Relaxed structures from a DFT study of atomic Cl adsorbed on bare α-Al2O3(0001)

They can include metastable forms and reference structures, such as a clean host or a free molecule. Learned potentials proposed many of the starting structures, and made any amorphous part.

A slab (Al56ClO84, net moment 1 μB), relaxed in r2SCAN+rVV10 with the first 35 atoms held:
141
Lattice="12.5758 0 0 -6.2879 10.891 0 0 0 24" pbc="T T F"
Al 0.001 0 5
Al 8.085 1.556 5
Al 3.594 3.112 5
Al -0.897 4.668 5
Al 7.187 6.224 5
Al 2.696 7.78 5
Al -1.796 9.335 5
O 11.002 0.59 5.137
O 1.299 1.069 5.137
O 3.871 1.453 5.137
O 6.511 2.146 5.137
O 9.383 2.625 5.137
O -0.621 3.009 5.137
O 2.019 3.702 5.137
O 4.892 4.181 5.137
O 7.464 4.565 5.137
O -2.472 5.258 5.137
O 0.401 5.737 5.137
O 2.972 6.121 5.137
O 5.612 6.814 5.137
O -4.091 7.293 5.137
O -1.519 7.677 5.137
O 1.121 8.369 5.137
O 3.994 8.848 5.137
O 6.565 9.233 5.137
O -3.37 9.925 5.137
O -0.498 10.404 5.137
O 2.074 10.789 5.137
Al 5.391 1.038 6.002
Al 0.899 2.594 6.002
Al 8.984 4.149 6.002
Al 4.492 5.705 6.002
Al 0.001 7.261 6.002
Al -4.49 8.817 6.002
Al 3.594 10.373 6.002
Al 2.696 0.517 6.285
Al 10.781 2.072 6.285
Al 6.289 3.631 6.284
Al 1.8 5.186 6.28
Al -2.697 6.745 6.283
Al 5.391 8.298 6.285
Al 0.898 9.855 6.285
O 4.277 0.061 7.28
O 6.792 0.559 7.283
O 9.593 0.933 7.284
O -0.218 1.623 7.29
O 2.303 2.113 7.273
O 5.107 2.489 7.279
O 7.876 3.171 7.285
O 10.396 3.669 7.291
O 0.612 4.045 7.276
O 3.385 4.732 7.271
O 5.897 5.228 7.28
O 8.699 5.596 7.282
O -1.116 6.292 7.274
O 1.4 6.786 7.281
O 4.206 7.158 7.279
O 6.972 7.837 7.28
O -3.09 8.338 7.282
O -0.29 8.713 7.285
O 2.478 9.398 7.283
O 4.993 9.896 7.283
O -4.781 10.262 7.276
Al -0.888 4.686 8.149
Al 8.085 1.552 8.182
Al 3.601 3.114 8.17
Al 7.189 6.221 8.178
Al 2.698 7.782 8.171
Al -1.804 9.338 8.179
Al 6.29 10.885 8.183
Al 5.386 1.035 8.589
Al 0.925 2.568 8.6
Al 8.978 4.14 8.593
Al 4.499 5.702 8.58
Al -0.006 7.272 8.58
Al -4.498 8.816 8.589
Al 3.595 10.373 8.593
O 1.11 0.943 9.449
O 2.212 3.597 9.423
O 8.369 0.099 9.487
O 11.17 0.48 9.486
O 3.875 1.657 9.47
O 6.685 2.031 9.478
O 9.208 2.526 9.492
O -0.596 3.221 9.487
O 4.705 4.088 9.476
O 7.469 4.767 9.481
O -2.302 5.148 9.47
O 0.202 5.638 9.456
O 2.977 6.327 9.457
O 5.784 6.698 9.477
O 8.296 7.193 9.478
O -1.513 7.877 9.485
O 1.287 8.25 9.486
O 3.8 8.748 9.48
O 6.568 9.43 9.479
O -3.201 9.808 9.479
O -0.687 10.304 9.479
Al 1.806 5.166 10.385
Al 2.669 0.53 10.482
Al 10.792 2.052 10.536
Al 6.27 3.624 10.477
Al -2.712 6.747 10.476
Al 5.383 8.294 10.478
Al 0.889 9.852 10.482
Al -0.957 4.677 10.728
Al 0.001 0.014 10.765
Al 8.081 1.552 10.764
Al 3.55 3.09 10.756
Al 7.172 6.215 10.761
Al 2.68 7.759 10.756
Al -1.811 9.341 10.76
O 0.607 4.103 11.451
O 6.949 0.446 11.624
O 9.594 1.123 11.645
O -0.375 1.535 11.617
O 2.412 2.002 11.581
O 5.087 2.694 11.619
O 7.67 3.072 11.632
O -2.034 3.562 11.626
O 3.152 4.628 11.598
O 6.048 5.108 11.626
O 8.699 5.798 11.622
O -1.298 6.174 11.631
O 1.538 6.612 11.594
O 4.197 7.34 11.619
O 6.778 7.739 11.627
O -2.925 8.221 11.625
O -0.289 8.917 11.628
O 2.283 9.281 11.632
O 5.159 9.778 11.62
O -4.776 10.465 11.63
O -2.208 10.862 11.625
Al 5.375 1.04 11.791
Al 8.964 4.14 11.803
Al 4.466 5.678 11.78
Al -0.014 7.261 11.766
Al -4.502 8.809 11.787
Al 3.583 10.353 11.793
Al 0.904 2.511 12.259
Cl 0.871 2.958 14.337
